Relaxed structures: amorphous Al77Hf23 oxynitride with 22% N

A learned potential made each cell by melting and quenching, and DFT then relaxed it at 0 K.

A cell of the glass, with its volume free (Al31Hf9N13O45), relaxed in r2SCAN+rVV10:
98
Lattice="10.3999 0 0 0 10.3999 0 0 0 10.3999" pbc="T T T"
O 9.551 7.621 0.026
O 9.532 4.957 0.236
O 3.966 5.991 0.231
O 8.339 10.337 0.199
O 0.466 9.866 0.545
Hf 5.583 4.788 0.635
Al 8.946 3.423 0.835
Al 5.984 7.896 0.92
O 3.846 3.298 0.975
Al 3.017 7.325 1.233
Al 9.304 9.1 1.23
O 1.563 6.148 1.274
O 9.919 2.113 1.508
Hf 8.566 6.333 1.481
O 7.61 8.309 1.539
O 3.54 0.544 1.583
O 7.501 4.041 1.665
N 4.664 7.582 2.217
Al 3.893 2.19 2.34
O 2.053 8.317 2.412
O 9.774 7.751 2.486
O 5.361 4.737 2.767
O 9.902 5.146 2.768
O 9.018 9.959 2.971
Al 9.738 1.45 3.129
O 5.551 2.135 3.065
Hf 2.476 10.103 3.144
Al 6.7 3.613 3.232
Hf 0.976 6.633 3.268
Al 7.885 8.524 3.299
Al 4.509 6.119 3.426
O 7.614 6.683 3.37
O 6.38 9.543 3.495
O 7.981 1.73 3.633
O 0.714 0.395 3.728
O 2.745 2.124 3.669
O 2.798 5.932 3.779
Al 4.953 8.562 3.828
Al 6.456 0.83 3.85
Al 9.512 4.443 4.322
Al 10.005 9.527 4.47
N 10.209 2.731 4.612
N 7.672 4.109 4.737
O 0.79 8.233 4.74
N 3.676 9.553 4.657
N 5.438 7.077 4.839
Al 1.602 2.371 5.008
Al 7.271 6.826 5.106
O 8.304 8.352 5.171
O 10.272 5.799 5.256
O 6.571 0.94 5.609
Hf 8.463 2.018 5.675
N 9.423 0.141 5.94
O 1.897 1.047 6.207
O 5.033 4.75 6.194
Al 6.829 4.465 6.323
Al 4.605 6.518 6.305
Al 1.163 7.582 6.33
Al 3.273 9.063 6.408
O 2.074 3.533 6.494
N 2.931 7.14 6.689
O 4.474 2.205 6.929
Al 3.781 3.804 6.936
Al 9.414 5.88 6.851
N 7.56 6.078 6.868
Al 5.589 0.776 7.049
Al 8.835 9.014 7.028
Al 0.471 0.318 7.103
O 7.403 3.042 7.178
O 1.564 9.194 7.163
O 10.005 7.522 7.268
Al 3.129 1.176 7.46
O 9.879 4.447 7.61
N 4.196 10.083 7.641
Al 0.844 3.513 7.915
O 5.169 6.848 7.974
O 0.352 1.837 8.1
O 7.461 8.605 8.149
O 6.698 0.893 8.447
O 3.524 4.437 8.546
Al 6.853 6.917 8.501
N 9.854 9.879 8.46
Al 7.127 2.576 8.841
Hf 3.296 6.622 8.815
O 1.258 6.359 8.953
O 2.995 1.577 9.192
Hf 0.603 8.392 9.343
Al 7.109 9.848 9.432
O 5.927 3.514 9.604
O 1.352 3.736 9.691
O 8.575 2.527 9.77
Al 3.062 3.243 9.827
Hf 9.951 0.96 9.889
Hf 3.851 10.052 9.94
N 2.748 8.348 9.959
Al 0.796 5.328 10.323
N 5.608 9.305 10.253
N 6.774 6.389 10.372

A cell of the glass, with its volume free (Al31Hf10N13O47), relaxed in r2SCAN+rVV10:
101
Lattice="10.58 0 0 0 10.58 0 0 0 10.58" pbc="T T T"
Al 5.703 3.315 0.079
N 3.977 9.296 0.15
Al 3.194 0.515 0.208
N 4.946 6.75 0.418
O 4.467 1.773 0.499
Al 3.267 7.59 0.693
O 9.897 5.936 0.829
Al 5.788 8.704 0.79
Al 0.036 1.376 0.886
Al 8.443 6.881 1.064
N 6.529 10.442 1.097
O 1.76 0.844 1.193
O 9.79 2.995 1.447
Al 0.274 4.463 1.377
O 9.654 0.221 1.893
O 5.784 3.554 1.891
O 7.358 5.808 2.048
Al 5.614 6.29 2.066
Al 7.929 0.285 2.218
Hf 5.304 1.423 2.267
O 8.976 7.991 2.372
Hf 7.969 3.811 2.488
O 3.047 7.393 2.457
O 6.029 8.021 2.475
O 1.037 9.142 2.597
O 7.361 1.836 2.658
O 1.419 4.536 2.664
Al 2.05 0.023 2.759
O 3.813 0.211 2.851
Al 9.925 9.395 3.023
Al 7.501 8.173 3.371
O 4.903 5.532 3.489
O 9.401 4.802 3.581
O 8.028 9.838 3.709
O 1.549 1.339 3.821
Hf 1.857 7.758 3.912
O 4.573 2.351 4.009
Al 5.374 3.894 4.055
Al 0.55 4.689 4.098
O 7.112 3.808 4.318
O 0.39 6.416 4.633
O 7.748 7.107 4.735
O 10.284 9.333 4.825
N 2.549 9.456 4.863
Hf 3.33 0.974 5.041
Al 9.217 6.14 4.971
Al 0.454 1.799 5.142
Al 4.527 6.13 5.108
N 9.254 1.412 5.152
O 5.342 7.658 5.421
O 0.682 3.572 5.458
O 2.986 6.82 5.553
Al 8.886 10.237 5.631
O 4.892 4.537 5.736
Al 4.031 8.831 5.785
O 4.883 10.367 5.758
Hf 8.132 2.823 6.004
O 8.981 4.824 6.159
Al 6.913 7.81 6.21
Al 0.961 9.768 6.151
N 1.51 0.916 6.378
N 7.473 9.484 6.59
N 6.529 1.929 6.778
O 3.82 1.973 6.785
O 9.23 7.163 6.765
Al 6.182 0.175 6.904
O 1.365 8.331 7.06
Hf 5.175 3.336 7.346
O 9.924 10.076 7.291
Al 2.68 7.074 7.378
Hf 0.227 4.014 7.508
Al 8.235 5.726 7.546
O 3.79 8.587 7.546
Al 0.128 7.322 7.636
Al 2.378 1.618 7.805
O 6.993 4.384 7.768
N 9.217 2.608 7.914
N 6.946 7.045 7.908
N 1.198 5.9 7.993
O 3.967 6.083 8.127
N 1.919 3.277 8.234
Al 9.631 0.879 8.464
Hf 8.306 8.625 8.552
O 5.685 10.404 8.661
O 9.329 5.056 8.823
Al 4.076 9.643 8.898
O 2.968 0.471 9.016
Al 8.068 3.598 9.105
O 10.008 7.697 9.228
O 8.264 10.518 9.25
N 4.669 3.978 9.323
Hf 2.705 4.784 9.271
Hf 5.741 5.923 9.28
O 0.083 1.122 9.795
O 7.006 2.265 9.941
Al 0.348 6.191 9.923
Al 6.77 0.528 9.954
O 7.076 4.65 10.315
O 2.028 6.849 10.296
O 1.074 4.504 10.437
O 7.464 7.927 10.502

A cell of the glass, with its volume free (Al31Hf9N13O45), relaxed in r2SCAN+rVV10:
98
Lattice="10.4437 0 0 0 10.4437 0 0 0 10.4437" pbc="T T T"
Hf 9.198 0.507 0.136
N 4.549 2.207 0.063
N 5.569 5.271 0.13
Al 7.327 4.655 0.153
O 3.08 9.121 0.314
Al 2.736 2.132 0.431
Al 9.085 7.572 0.747
Al 4.53 3.927 0.807
O 5.692 8.375 0.874
O 2.727 3.833 1.003
O 7.834 6.377 1.044
N 2.82 6.681 1.081
O 7.314 0.894 1.212
Al 6.124 6.681 1.2
Al 1.708 9.864 1.15
O 2.27 1.044 1.688
Hf 9.484 3.129 1.653
O 7.597 3.839 1.728
Al 2.009 5.267 1.783
Hf 3.845 8.146 2.045
O 9.697 8.521 2.007
O 9.852 1.157 2.092
O 0.325 4.608 2.07
O 4.852 3.406 2.512
O 1.992 9.022 2.693
O 4.978 0.378 2.797
O 5.353 6.589 2.757
Al 6.741 0.508 2.907
Al 6.487 3.55 3.112
Hf 3.656 1.797 3.28
Al 9.433 9.191 3.51
Al 0.346 1.455 3.565
O 2.193 5.254 3.562
O 7.119 2.025 3.71
O 1.7 2.6 3.71
O 7.742 9.716 3.747
Al 0.741 4.184 3.837
O 9.769 2.941 3.918
O 3.816 8.26 4.105
O 0.247 10.277 4.187
Al 5.796 6.09 4.386
N 6.729 4.53 4.623
O 2.928 0.469 4.773
O 9.248 7.958 4.806
Hf 1.967 9.153 4.758
O 4.411 2.425 5.063
O 10.437 5.123 5.194
Al 2.642 5.808 5.156
O 6.312 7.607 5.193
Al 7.686 8.789 5.337
Hf 8.102 2.988 5.356
O 4.39 5.696 5.403
Al 4.901 8.682 5.4
O 5.692 10.264 5.529
Al 10.234 6.842 5.814
N 1.644 7.274 5.772
O 8.584 1.048 5.945
Al 4.186 0.805 5.968
Hf 5.178 3.844 6.3
O 2.198 4.493 6.284
O 3.548 9.048 6.483
Al 0.411 4.082 6.708
O 0.423 9.682 6.777
Al 10.009 0.767 6.924
N 6.787 2.718 6.89
O 9.049 3.941 6.934
O 0.504 2.263 7.136
N 7.635 8.992 7.142
Hf 6.735 0.553 7.279
Al 2.58 7.844 7.319
O 6.56 5.418 7.543
N 9.398 6.904 7.492
N 4.712 1.123 7.607
Al 7.469 7.151 7.603
Al 2.65 4.972 8.008
Al 7.645 3.903 8.08
N 4.243 4.083 8.171
O 9.27 0.401 8.517
N 0.886 4.596 8.502
N 3.443 6.638 8.457
Hf 10.014 8.785 8.46
O 1.533 8.283 8.647
Al 4.01 2.323 8.693
Al 5.151 5.822 8.781
Al 0.648 2.779 8.911
Al 9.979 5.777 8.876
O 6.245 7.424 8.905
O 2.244 2.08 9.217
O 6.523 0.147 9.328
O 8.496 4.96 9.334
O 7.067 3.015 9.629
Al 6.574 8.888 9.833
Al 2.594 7.558 9.922
O 10.288 7.021 10.07
O 8.363 8.847 10.099
N 9.947 2.459 10.289
Al 6.249 1.589 10.352
O 0.41 9.904 10.429

A cell of the glass, with its volume free (Al31Hf9N13O45), relaxed in r2SCAN+rVV10:
98
Lattice="10.3905 0 0 0 10.3905 0 0 0 10.3905" pbc="T T T"
O 9.577 10.38 0.025
Al 4.382 6.808 0.071
Al 3.793 9.534 0.101
O 9.024 6.432 0.251
N 2.157 2.322 0.522
N 6.791 1.197 0.616
O 6.839 4.461 0.607
O 0.638 7.847 0.71
Al 0.614 9.589 0.682
O 6.043 6.873 0.906
Hf 0.661 3.806 1.123
Al 7.968 10.061 1.054
Hf 7.952 2.849 1.23
O 4.125 5.222 1.223
O 3.503 7.986 1.155
O 3.958 0.21 1.569
Al 5.808 5.31 1.752
Al 9.619 7.075 1.864
Al 5.646 0.664 2.008
Al 2.469 1.172 2.001
O 9.124 8.879 2.094
O 0.994 0.071 2.158
O 0.355 5.733 2.242
O 6.587 9.566 2.301
O 8.61 0.981 2.467
O 1.496 3.602 2.944
O 5.508 1.944 3.144
N 8.483 3.556 3.053
N 8.236 6.61 3.058
Hf 3.644 7.743 3.139
Al 9.917 0.007 3.269
O 5.913 5.102 3.479
Al 1.301 5.253 3.619
O 2.52 1.545 3.716
Hf 7.466 8.294 3.682
O 2.74 6.196 3.847
Al 7.847 5.035 3.853
Al 8.498 2.006 4.011
O 2.78 9.185 3.989
O 5.365 8.038 4.229
Al 1.099 2.675 4.414
O 8.986 9.401 4.488
N 10.149 1.42 4.632
Al 5.431 1.996 4.847
O 0.588 4.4 5.037
Al 5.499 4.917 5.177
Hf 2.561 0.281 5.273
N 7.219 1.765 5.416
O 4.538 0.757 5.702
O 4.575 3.471 5.66
N 7.334 4.756 5.68
O 7.733 7.607 5.816
O 0.347 6.897 5.941
O 1.877 2.27 6.007
Al 5 8.095 5.967
N 0.859 9.756 6.132
Hf 9.641 8.46 6.156
O 5.232 6.301 6.284
Al 0.726 5.319 6.518
Al 10.346 1.139 6.626
Al 7.704 3.178 6.591
Al 7.137 0.355 6.668
Al 3.047 3.376 6.716
O 3.385 8.015 6.707
O 2.495 5.07 6.812
Al 7.122 6.252 6.78
N 5.919 9.302 7.028
O 9.352 2.64 7.143
O 8.739 10.275 7.258
O 2.99 0.206 7.457
Al 4.728 0.306 7.531
Al 3.429 6.403 7.618
Hf 1.776 9.077 7.846
O 6.242 1.357 7.853
O 10.188 5.111 8.049
O 0.67 0.843 8.276
O 7.474 3.855 8.275
O 2.912 2.813 8.37
O 10.124 8.338 8.353
Al 9.261 3.655 8.63
N 6.898 6.549 8.567
O 2.04 7.144 8.566
Al 6.202 8.399 8.622
Al 9.005 9.643 8.946
N 4.333 5.582 9.007
Al 2.117 1.365 9.17
Al 6.168 4.767 9.187
O 4.442 0.496 9.386
O 4.614 8.321 9.422
Hf 0.406 6.556 9.546
Al 5.826 1.588 9.56
O 5.231 3.211 9.616
N 7.517 8.945 9.813
O 2.067 9.906 9.945
Hf 3.431 3.972 10.07
O 1.571 5.02 10.222
Al 7.495 7.117 10.237
N 9.495 3.225 10.372

A cell of the glass, with its volume free (Al30Hf9N12O45), relaxed in r2SCAN+rVV10:
96
Lattice="10.1064 0 0 0 10.1064 0 0 0 10.1064" pbc="T T T"
O 5.26 6.712 0.014
O 2.279 6.854 0.142
O 3.74 8.925 0.136
N 0.318 9.182 0.347
O 8.126 0.848 0.367
Al 3.725 5.893 0.427
N 9.739 6.39 0.409
Hf 5.734 8.581 0.54
O 9.244 3.118 0.774
O 1.762 3.993 0.822
Hf 0.076 1.014 1.009
O 3.97 1.94 0.967
Al 6.545 1.282 1.088
O 7.664 8.002 1.205
Al 0.951 7.659 1.27
N 6.804 4.759 1.587
Al 8.123 3.469 2.066
O 4.162 5.601 2.082
Hf 8.407 6.148 2.06
O 6.18 9.871 2.148
Al 1.093 3.957 2.518
Al 3.261 1.923 2.587
O 6.969 2.232 2.596
O 2.111 7.843 2.676
N 1.408 2.123 2.842
Al 5.353 4.518 2.784
O 9.749 7.636 2.827
N 9.259 0.418 2.884
N 9.391 4.481 3.045
Al 3.304 6.607 3.204
Hf 8.002 8.981 3.171
O 3.696 0.377 3.278
O 4.507 8.051 3.256
O 4.271 3.161 3.367
O 2.029 5.188 3.419
O 7.379 6.881 3.669
Al 5.211 9.609 3.712
Al 2.87 9.018 3.878
Al 7.236 1.571 4.238
Hf 0.351 1.148 4.349
O 5.498 4.967 4.502
Al 0.243 7.982 4.452
O 1.301 9.392 4.594
N 6.751 9.952 4.629
Al 9.375 4.062 4.856
N 8.767 2.28 5.017
O 3.184 6.752 4.987
Al 4.553 3.369 5.143
Al 6.794 6.033 5.108
Al 1.991 5.367 5.181
O 8.867 8.639 5.156
O 6.126 2.546 5.364
O 0.932 3.904 5.526
O 0.659 6.621 5.499
O 3.967 9.24 5.473
O 3.509 1.993 5.856
N 8.002 4.792 5.925
Al 4.31 7.558 6.088
O 3.307 4.423 6.183
Al 7.581 2.974 6.263
N 6.182 7.3 6.341
O 1.058 1.314 6.475
Al 2.029 2.841 6.571
Hf 7.336 9.087 6.555
Al 4.033 0.501 6.736
O 5.757 0.22 7.183
Al 0.484 6.944 7.216
Al 8.137 5.309 7.658
O 7.445 2.14 7.769
O 8.958 6.836 7.832
N 3.876 6.922 7.787
O 8.96 9.503 7.842
Al 3.178 5.082 7.919
O 1.399 5.653 7.93
O 1.194 8.269 8.024
O 3.049 9.819 8.035
Hf 0.859 0.248 8.175
Al 5.714 6.872 8.244
O 2.049 3.412 8.271
Al 5.943 1.495 8.475
O 4.21 1.871 8.475
O 6.604 5.318 8.484
O 8.99 4.084 8.561
O 6.76 8.269 8.828
Al 2.824 8.073 8.851
O 9.935 1.655 9.035
Al 8.403 2.44 9.319
N 4.11 4.463 9.481
Hf 8.852 8.224 9.521
Hf 0.492 4.748 9.561
Al 3.705 0.537 9.728
Al 3.048 2.911 9.722
O 5.655 0.379 9.87
O 2.007 1.177 9.88
O 6.551 2.742 9.925
Al 5.963 4.473 9.947

A cell of the glass, with its volume free (Al31Hf9N13O45), relaxed in r2SCAN+rVV10:
98
Lattice="10.42 0 0 0 10.42 0 0 0 10.42" pbc="T T T"
Al 3.745 2.626 0.054
N 9.565 7.212 0.104
N 3.755 8.104 0.059
Al 6.223 0.853 0.206
O 2.036 6.153 0.28
O 4.385 0.951 0.459
O 9.705 1.977 0.631
O 5.014 3.761 0.704
Al 0.398 6.044 0.886
Al 0.957 2.715 0.994
Al 0.123 8.663 0.962
Al 8.107 6.675 1.095
O 0.147 4.322 1.305
O 2.78 3.148 1.579
N 6.547 7.632 1.648
O 2.04 9.457 1.725
N 7.103 0.652 1.855
Hf 2.798 7.355 1.908
O 9.871 10.033 1.892
Al 8.903 1.153 1.968
Al 4.308 4.153 2.252
N 0.764 7.319 2.252
O 1.032 1.749 2.487
Al 6.684 9.282 2.472
N 8.711 5.94 2.705
Al 9.523 4.283 2.775
O 3.158 5.507 2.766
Al 1.015 0.033 2.897
Al 5.815 1.265 3.102
Al 2.727 2.089 3.113
O 8.887 2.644 3.133
O 4.563 2.501 3.164
O 5.476 5.18 3.164
O 5.202 10.023 3.23
Hf 6.914 6.459 3.574
O 2.688 0.404 3.743
Al 10.268 6.71 3.709
O 3.702 7.846 3.729
O 7.707 8.53 3.744
O 0.182 4.945 4.02
O 10.317 10.265 4.344
Al 3.888 9.546 4.402
O 6.814 1.448 4.534
O 2.514 3.22 4.494
Hf 3.989 5.98 4.629
Al 7.991 2.704 4.684
O 7.575 4.391 4.84
Al 8.842 9.1 4.924
Al 1.343 4.37 5.156
N 10.27 7.829 5.238
N 5.972 6.569 5.444
Al 3.806 2.803 5.64
O 2.248 5.803 5.59
Al 0.859 9.473 5.569
O 2.563 9.267 5.67
O 5.174 9.282 5.75
O 4.749 4.266 5.809
Al 6.237 0.347 5.932
O 4.708 1.353 5.887
Al 6.42 4.877 6.114
N 7.909 9.945 6.225
O 8.687 2.343 6.262
O 0.453 3.553 6.39
Al 5.758 7.86 6.691
Al 9.07 0.74 6.906
Al 0.28 7.074 6.896
O 2.828 2.24 7.033
O 0.339 10.397 7.012
Al 9.145 3.931 7.134
O 9.794 5.631 7.32
Al 3.074 8.859 7.263
O 4.208 7.577 7.526
Al 4.349 1.29 7.72
N 7.372 4.61 7.671
O 6.018 0.54 7.754
O 1.739 7.729 7.756
O 9.635 8.063 7.941
Hf 1.418 3.054 8.111
N 6.875 7.881 8.179
Al 7.233 9.751 8.314
O 3.347 10.259 8.32
O 2.144 4.776 8.42
O 9.769 3.073 8.621
Hf 8.38 6.524 8.595
Al 10.242 9.565 8.562
N 8.809 0.311 8.735
O 4.562 2.683 8.864
Hf 2.99 6.455 8.943
O 4.821 5.777 9.267
Hf 6.17 4.199 9.401
Al 8.805 1.936 9.564
O 1.935 2.156 9.948
O 7.102 2.298 9.931
O 0.923 9.475 9.914
O 6.357 9.639 9.969
Hf 5.786 7.574 10.071
N 7.247 5.763 10.209
Hf 2.948 9.933 10.349
